Relaxed structures from a DFT study of interstitial H at the 30° Shockley partial in Si (Fd-3m)

They can include metastable forms and reference structures, such as a clean host or a free molecule. Learned potentials proposed many of the starting structures, and made any amorphous part.

The defect in the perfect supercell (HSi576, net moment 1 μB), relaxed in r2SCAN:
577
Lattice="20.0042 -18.8602 0 20.0042 18.8602 0 0 0 15.3993" pbc="T T T"
Si 20.003 -16.503 0
Si 22.225 -15.717 0
Si 15.558 -13.359 0
Si 22.221 -13.359 0.001
Si 17.78 -12.573 0
Si 24.442 -12.574 0.002
Si 11.114 -10.216 0
Si 17.782 -10.216 0
Si 13.336 -9.43 0
Si 20.004 -9.43 -0.001
Si 13.336 -7.073 0
Si 20.005 -7.073 0
Si 8.891 -6.287 0
Si 15.559 -6.287 0
Si 22.227 -6.287 -0.001
Si 28.893 -6.279 0.002
Si 8.891 -3.93 0
Si 15.559 -3.93 0.001
Si 22.227 -3.929 0
Si 28.894 -3.924 0.001
Si 35.563 -3.929 0
Si 4.446 -3.144 0
Si 11.114 -3.145 0
Si 17.782 -3.144 0.001
Si 24.45 -3.143 -0.001
Si 31.118 -3.141 0
Si 4.445 -0.786 0
Si 11.114 -0.788 0.001
Si 17.782 -0.786 0.002
Si 24.45 -0.786 0
Si 31.118 -0.784 0
Si 37.785 -0.786 0
Si -0.001 0 0
Si 6.668 -0.001 -0.001
Si 13.338 -0.007 0.006
Si 20.005 0 0.001
Si 26.672 0.001 0
Si 33.34 0.001 0
Si 13.341 2.349 0.012
Si 6.668 2.356 -0.002
Si 20.005 2.357 0.002
Si 26.672 2.358 0
Si 33.34 2.358 0
Si 8.891 3.142 0
Si 15.561 3.142 0.004
Si 22.227 3.143 0.001
Si 28.895 3.144 0
Si 35.563 3.144 0
Si 15.568 5.5 0.011
Si 22.228 5.501 0.002
Si 28.895 5.501 0
Si 11.131 6.274 0.009
Si 17.788 6.287 0.006
Si 24.45 6.287 0.001
Si 31.117 6.287 0
Si 17.784 8.645 0.001
Si 24.45 8.644 0
Si 13.338 9.431 -0.001
Si 20.006 9.431 0
Si 26.673 9.43 0
Si 13.337 11.788 -0.002
Si 20.005 11.788 0
Si 26.673 11.787 0
Si 15.56 12.574 0
Si 22.227 12.574 0
Si 22.227 14.931 0
Si 17.782 15.717 0
Si 18.892 -15.717 1.925
Si 18.89 -13.359 1.925
Si 25.564 -13.359 1.921
Si 14.447 -12.573 1.924
Si 21.112 -12.574 1.925
Si 14.448 -10.216 1.925
Si 21.117 -10.216 1.923
Si 27.787 -10.218 1.917
Si 10.002 -9.43 1.925
Si 16.67 -9.43 1.925
Si 23.341 -9.43 1.921
Si 10.002 -7.073 1.925
Si 16.67 -7.072 1.925
Si 23.339 -7.073 1.923
Si 30.008 -7.075 1.921
Si 12.225 -6.287 1.925
Si 18.893 -6.287 1.925
Si 25.562 -6.288 1.921
Si 32.229 -6.287 1.923
Si 5.557 -3.929 1.925
Si 12.225 -3.93 1.926
Si 18.893 -3.929 1.926
Si 25.562 -3.93 1.923
Si 32.229 -3.929 1.924
Si 7.78 -3.144 1.925
Si 14.448 -3.146 1.928
Si 21.116 -3.143 1.925
Si 27.783 -3.14 1.925
Si 34.452 -3.143 1.924
Si 1.111 -0.786 1.924
Si 7.78 -0.786 1.925
Si 14.449 -0.789 1.931
Si 21.116 -0.786 1.926
Si 27.783 -0.783 1.926
Si 34.452 -0.786 1.925
Si 3.334 0 1.924
Si 10.003 -0.001 1.925
Si 16.671 -0.001 1.928
Si 23.338 0 1.925
Si 30.006 0.001 1.925
Si 36.674 0 1.925
Si 3.334 2.358 1.924
Si 10.003 2.356 1.925
Si 16.671 2.357 1.929
Si 23.338 2.358 1.926
Si 30.006 2.358 1.925
Si 36.674 2.358 1.925
Si 5.557 3.143 1.923
Si 12.225 3.143 1.933
Si 18.894 3.143 1.928
Si 25.56 3.144 1.925
Si 32.229 3.144 1.925
Si 12.227 5.5 1.945
Si 18.897 5.5 1.931
Si 25.561 5.501 1.926
Si 32.228 5.501 1.925
Si 7.785 6.284 1.912
Si 14.449 6.287 1.933
Si 21.118 6.287 1.928
Si 27.783 6.287 1.925
Si 14.449 8.644 1.924
Si 21.117 8.644 1.926
Si 27.784 8.644 1.925
Si 10.006 9.426 1.911
Si 16.672 9.43 1.925
Si 23.339 9.43 1.925
Si 16.671 11.788 1.925
Si 23.339 11.788 1.925
Si 18.893 12.574 1.925
Si 25.561 12.573 1.925
Si 18.893 14.931 1.925
Si 21.116 15.717 1.925
Si 20.004 -16.503 3.849
Si 22.226 -15.717 3.849
Si 15.557 -13.359 3.85
Si 22.227 -13.359 3.847
Si 17.779 -12.573 3.849
Si 24.451 -12.574 3.846
Si 11.114 -10.216 3.85
Si 17.782 -10.216 3.849
Si 24.451 -10.216 3.846
Si 13.336 -9.43 3.85
Si 20.005 -9.43 3.848
Si 26.674 -9.432 3.842
Si 13.337 -7.073 3.85
Si 20.005 -7.073 3.849
Si 26.673 -7.074 3.846
Si 8.891 -6.287 3.85
Si 22.227 -6.287 3.849
Si 28.896 -6.288 3.846
Si 8.891 -3.929 3.85
Si 22.227 -3.929 3.849
Si 28.895 -3.93 3.847
Si 35.563 -3.929 3.849
Si 4.446 -3.143 3.85
Si 24.45 -3.144 3.848
Si 31.118 -3.143 3.849
Si 4.445 -0.786 3.849
Si 24.45 -0.786 3.85
Si 31.117 -0.785 3.849
Si 37.786 -0.786 3.849
Si 0 0 3.849
Si 6.668 0 3.849
Si 26.672 0.002 3.85
Si 33.34 0 3.849
Si 6.668 2.357 3.849
Si 33.34 2.358 3.85
Si 8.891 3.143 3.848
Si 28.895 3.144 3.85
Si 35.562 3.144 3.85
Si 8.891 5.501 3.842
Si 28.895 5.501 3.85
Si 31.117 6.287 3.85
Si 11.114 8.645 3.842
Si 24.451 8.644 3.85
Si 13.337 9.43 3.848
Si 26.673 9.43 3.85
Si 13.336 11.788 3.849
Si 20.005 11.788 3.85
Si 26.673 11.788 3.85
Si 15.559 12.574 3.849
Si 22.227 12.574 3.85
Si 22.227 14.931 3.85
Si 17.782 15.717 3.849
Si 15.559 -6.287 3.851
Si 15.559 -3.93 3.853
Si 11.114 -3.144 3.85
Si 17.782 -3.143 3.851
Si 11.114 -0.787 3.85
Si 17.782 -0.786 3.853
Si 13.336 -0.001 3.854
Si 20.004 0 3.852
Si 13.336 2.357 3.857
Si 20.004 2.357 3.853
Si 26.672 2.359 3.85
Si 15.558 3.144 3.854
Si 22.227 3.143 3.852
Si 15.56 5.501 3.857
Si 22.227 5.501 3.853
Si 11.113 6.287 3.865
Si 17.783 6.287 3.854
Si 24.45 6.287 3.851
Si 17.783 8.645 3.85
Si 20.005 9.43 3.85
Si 18.892 -15.717 5.774
Si 18.891 -13.359 5.773
Si 25.56 -13.359 5.773
Si 14.447 -12.573 5.774
Si 21.113 -12.573 5.771
Si 14.448 -10.216 5.774
Si 21.116 -10.216 5.773
Si 27.784 -10.216 5.769
Si 10.003 -9.43 5.775
Si 16.671 -9.431 5.774
Si 23.339 -9.43 5.771
Si 10.003 -7.073 5.775
Si 16.671 -7.074 5.775
Si 23.339 -7.073 5.773
Si 30.006 -7.071 5.773
Si 12.226 -6.288 5.775
Si 18.893 -6.287 5.774
Si 25.561 -6.287 5.771
Si 32.229 -6.286 5.773
Si 5.557 -3.929 5.774
Si 12.226 -3.931 5.775
Si 18.894 -3.93 5.775
Si 25.561 -3.93 5.773
Si 32.229 -3.928 5.774
Si 7.78 -3.144 5.775
Si 14.447 -3.142 5.777
Si 21.116 -3.144 5.775
Si 27.783 -3.141 5.771
Si 34.452 -3.143 5.774
Si 1.111 -0.786 5.774
Si 7.779 -0.786 5.774
Si 14.447 -0.784 5.78
Si 21.116 -0.786 5.776
Si 27.783 -0.784 5.773
Si 34.452 -0.785 5.774
Si 3.334 0 5.774
Si 10.002 -0.001 5.775
Si 16.67 0.001 5.778
Si 23.339 0 5.775
Si 30.006 0.001 5.774
Si 36.674 0 5.774
Si 3.333 2.357 5.774
Si 10.001 2.357 5.774
Si 16.669 2.359 5.779
Si 23.339 2.357 5.775
Si 30.006 2.358 5.774
Si 36.674 2.358 5.774
Si 5.556 3.143 5.773
Si 12.223 3.145 5.782
Si 18.892 3.144 5.778
Si 25.561 3.144 5.775
Si 32.229 3.144 5.774
Si 12.223 5.502 5.793
Si 18.891 5.501 5.78
Si 25.562 5.501 5.775
Si 32.228 5.501 5.774
Si 7.778 6.287 5.766
Si 14.446 6.288 5.782
Si 21.115 6.287 5.778
Si 27.784 6.287 5.775
Si 14.448 8.646 5.774
Si 21.117 8.644 5.775
Si 27.784 8.644 5.775
Si 10.002 9.432 5.765
Si 16.671 9.431 5.775
Si 23.34 9.43 5.775
Si 16.671 11.788 5.774
Si 23.339 11.788 5.774
Si 18.893 12.574 5.774
Si 25.561 12.573 5.775
Si 18.893 14.931 5.774
Si 21.116 15.717 5.774
Si 20.003 -16.503 7.699
Si 22.225 -15.717 7.698
Si 15.558 -13.359 7.699
Si 22.222 -13.36 7.696
Si 17.781 -12.573 7.699
Si 24.443 -12.573 7.695
Si 11.114 -10.216 7.699
Si 17.782 -10.216 7.699
Si 24.45 -10.215 7.696
Si 13.337 -9.43 7.699
Si 20.005 -9.43 7.698
Si 26.673 -9.43 7.695
Si 13.337 -7.073 7.7
Si 20.005 -7.073 7.699
Si 26.672 -7.072 7.697
Si 8.891 -6.287 7.7
Si 15.559 -6.288 7.7
Si 22.228 -6.287 7.699
Si 28.893 -6.28 7.695
Si 8.891 -3.93 7.699
Si 15.56 -3.931 7.7
Si 22.227 -3.93 7.699
Si 28.894 -3.924 7.696
Si 35.563 -3.928 7.699
Si 4.446 -3.144 7.699
Si 11.114 -3.146 7.699
Si 17.782 -3.144 7.7
Si 24.45 -3.144 7.698
Si 31.118 -3.141 7.698
Si 4.445 -0.786 7.699
Si 11.114 -0.789 7.699
Si 17.782 -0.786 7.701
Si 24.45 -0.786 7.699
Si 31.118 -0.784 7.699
Si 37.785 -0.786 7.699
Si -0.001 0 7.699
Si 6.668 -0.001 7.699
Si 13.334 0.004 7.706
Si 20.005 0 7.701
Si 26.672 0.001 7.699
Si 33.34 0.001 7.699
Si 6.666 2.357 7.698
Si 13.332 2.365 7.71
Si 20.005 2.357 7.701
Si 26.672 2.358 7.7
Si 33.34 2.358 7.699
Si 8.889 3.142 7.698
Si 15.556 3.145 7.706
Si 22.227 3.143 7.7
Si 28.895 3.144 7.7
Si 35.563 3.144 7.699
Si 8.887 5.499 7.69
Si 15.551 5.502 7.709
Si 22.229 5.501 7.7
Si 28.895 5.501 7.7
Si 11.107 6.291 7.72
Si 17.777 6.288 7.706
Si 24.451 6.287 7.7
Si 31.118 6.287 7.7
Si 11.114 8.648 7.689
Si 17.785 8.645 7.699
Si 24.451 8.644 7.7
Si 13.338 9.432 7.698
Si 20.007 9.43 7.699
Si 26.673 9.43 7.7
Si 13.337 11.79 7.698
Si 20.005 11.788 7.699
Si 26.673 11.787 7.699
Si 15.56 12.575 7.699
Si 22.227 12.574 7.699
Si 22.227 14.931 7.699
Si 17.782 15.717 7.699
Si 18.892 -15.716 9.624
Si 18.891 -13.359 9.623
Si 25.548 -13.361 9.62
Si 14.447 -12.573 9.624
Si 21.113 -12.573 9.623
Si 14.448 -10.216 9.624
Si 21.116 -10.216 9.623
Si 27.783 -10.215 9.62
Si 10.003 -9.43 9.624
Si 16.671 -9.43 9.624
Si 23.338 -9.43 9.622
Si 30.003 -9.415 9.601
Si 10.002 -7.073 9.624
Si 16.671 -7.073 9.625
Si 23.339 -7.073 9.624
Si 30.004 -7.06 9.62
Si 12.225 -6.288 9.624
Si 18.893 -6.287 9.624
Si 25.561 -6.286 9.623
Si 32.23 -6.283 9.623
Si 5.556 -3.93 9.624
Si 12.225 -3.93 9.625
Si 18.893 -3.93 9.625
Si 25.561 -3.929 9.623
Si 32.229 -3.926 9.623
Si 7.779 -3.145 9.624
Si 14.448 -3.146 9.625
Si 21.116 -3.144 9.625
Si 27.783 -3.141 9.623
Si 34.452 -3.141 9.624
Si 1.111 -0.786 9.624
Si 7.778 -0.788 9.624
Si 14.449 -0.789 9.625
Si 21.116 -0.786 9.625
Si 27.783 -0.784 9.624
Si 34.452 -0.784 9.624
Si 3.333 -0.001 9.624
Si 10.003 -0.006 9.623
Si 16.671 -0.001 9.626
Si 23.339 0 9.625
Si 30.006 0.001 9.624
Si 36.675 0.001 9.624
Si 10.001 2.349 9.62
Si 3.332 2.357 9.623
Si 16.671 2.357 9.627
Si 23.339 2.357 9.625
Si 30.006 2.358 9.624
Si 36.674 2.358 9.624
Si 5.554 3.142 9.623
Si 18.894 3.143 9.626
Si 25.561 3.144 9.625
Si 32.229 3.144 9.624
Si 12.217 3.152 9.64
Si 18.896 5.501 9.625
Si 25.561 5.501 9.625
Si 32.229 5.501 9.624
Si 7.764 6.285 9.602
Si 14.438 6.291 9.64
Si 21.118 6.287 9.625
Si 27.784 6.287 9.625
Si 14.455 8.649 9.62
Si 21.117 8.644 9.624
Si 27.784 8.644 9.624
Si 16.677 9.432 9.623
Si 23.339 9.43 9.624
Si 16.672 11.79 9.624
Si 23.339 11.787 9.624
Si 18.894 12.574 9.624
Si 25.561 12.573 9.624
Si 18.893 14.932 9.624
Si 21.116 15.717 9.624
Si 12.212 5.511 9.652
Si 20.004 -16.502 11.549
Si 22.226 -15.716 11.549
Si 15.558 -13.359 11.549
Si 22.224 -13.359 11.548
Si 17.781 -12.573 11.549
Si 24.445 -12.574 11.55
Si 11.114 -10.216 11.549
Si 17.782 -10.216 11.549
Si 24.449 -10.216 11.547
Si 13.337 -9.43 11.549
Si 20.005 -9.43 11.549
Si 26.672 -9.43 11.546
Si 13.337 -7.073 11.549
Si 20.005 -7.073 11.549
Si 26.673 -7.072 11.547
Si 8.891 -6.287 11.549
Si 15.559 -6.287 11.55
Si 22.227 -6.287 11.549
Si 8.891 -3.93 11.549
Si 22.227 -3.929 11.549
Si 28.894 -3.926 11.548
Si 35.566 -3.924 11.549
Si 4.444 -3.146 11.549
Si 11.114 -3.145 11.55
Si 24.45 -3.143 11.549
Si 31.118 -3.142 11.549
Si 4.441 -0.79 11.549
Si 11.114 -0.788 11.55
Si 24.45 -0.786 11.549
Si 31.118 -0.785 11.549
Si 37.787 -0.784 11.549
Si 0 0.001 11.549
Si 6.663 -0.007 11.55
Si 13.338 -0.006 11.55
Si 26.672 0.001 11.549
Si 33.34 0.001 11.549
Si 6.658 2.349 11.55
Si 26.672 2.358 11.55
Si 33.34 2.358 11.549
Si 8.883 3.119 11.542
Si 28.895 3.144 11.549
Si 35.563 3.144 11.549
Si 8.838 5.466 11.523
Si 28.895 5.501 11.549
Si 17.788 6.287 11.55
Si 24.45 6.287 11.55
Si 31.118 6.287 11.549
Si 17.784 8.644 11.549
Si 24.45 8.644 11.549
Si 11.13 8.706 11.522
Si 13.358 9.446 11.542
Si 20.006 9.43 11.55
Si 26.673 9.43 11.549
Si 13.341 11.801 11.55
Si 20.005 11.787 11.549
Si 26.673 11.787 11.549
Si 15.564 12.58 11.55
Si 22.227 12.573 11.549
Si 22.226 14.93 11.549
Si 17.784 15.72 11.549
Si 28.894 -6.282 11.55
Si 15.559 -3.93 11.55
Si 17.782 -3.144 11.55
Si 17.782 -0.786 11.551
Si 20.005 0 11.55
Si 13.341 2.35 11.551
Si 20.005 2.357 11.551
Si 15.561 3.142 11.552
Si 22.227 3.143 11.55
Si 15.568 5.499 11.551
Si 22.228 5.501 11.55
Si 11.04 6.338 11.679
H 10.264 6.884 13.011
Si 18.892 -15.716 13.474
Si 18.892 -13.359 13.474
Si 25.548 -13.361 13.479
Si 14.447 -12.573 13.474
Si 21.114 -12.573 13.474
Si 14.448 -10.216 13.474
Si 21.116 -10.216 13.473
Si 27.794 -10.223 13.46
Si 10.002 -9.43 13.474
Si 16.671 -9.43 13.474
Si 23.339 -9.43 13.472
Si 30.015 -9.415 13.459
Si 10.002 -7.073 13.474
Si 16.671 -7.073 13.475
Si 23.339 -7.073 13.473
Si 30.004 -7.06 13.479
Si 12.225 -6.288 13.474
Si 18.893 -6.287 13.474
Si 25.562 -6.287 13.472
Si 32.229 -6.281 13.475
Si 5.557 -3.93 13.474
Si 12.225 -3.93 13.475
Si 18.893 -3.929 13.475
Si 25.561 -3.929 13.473
Si 32.231 -3.925 13.474
Si 7.78 -3.145 13.474
Si 14.448 -3.144 13.476
Si 21.116 -3.143 13.475
Si 27.783 -3.142 13.474
Si 34.453 -3.14 13.474
Si 1.11 -0.787 13.474
Si 7.779 -0.788 13.474
Si 14.448 -0.787 13.477
Si 21.116 -0.786 13.475
Si 27.783 -0.785 13.474
Si 34.452 -0.784 13.474
Si 3.332 -0.002 13.474
Si 10.002 -0.002 13.474
Si 16.671 -0.001 13.476
Si 23.338 0 13.475
Si 30.006 0.001 13.474
Si 36.675 0.001 13.474
Si 3.331 2.355 13.474
Si 10.002 2.355 13.474
Si 16.671 2.357 13.477
Si 23.338 2.358 13.475
Si 30.006 2.358 13.474
Si 36.674 2.359 13.474
Si 5.552 3.142 13.475
Si 12.235 3.119 13.48
Si 18.894 3.143 13.476
Si 25.561 3.144 13.475
Si 32.229 3.144 13.474
Si 12.273 5.467 13.51
Si 18.895 5.501 13.477
Si 25.561 5.501 13.475
Si 32.229 5.501 13.474
Si 7.767 6.274 13.46
Si 14.473 6.286 13.479
Si 21.117 6.287 13.476
Si 27.784 6.287 13.474
Si 14.45 8.645 13.474
Si 21.117 8.644 13.475
Si 27.784 8.644 13.474
Si 16.673 9.43 13.474
Si 23.339 9.43 13.475
Si 16.672 11.788 13.474
Si 23.339 11.788 13.474
Si 18.894 12.574 13.474
Si 25.561 12.573 13.474
Si 18.893 14.931 13.474
Si 21.115 15.716 13.474
Si 24.454 -10.216 15.395
Si 26.68 -9.435 15.388
Si 26.674 -7.075 15.395
Si 8.899 5.498 15.384
Si 11.119 8.637 15.383
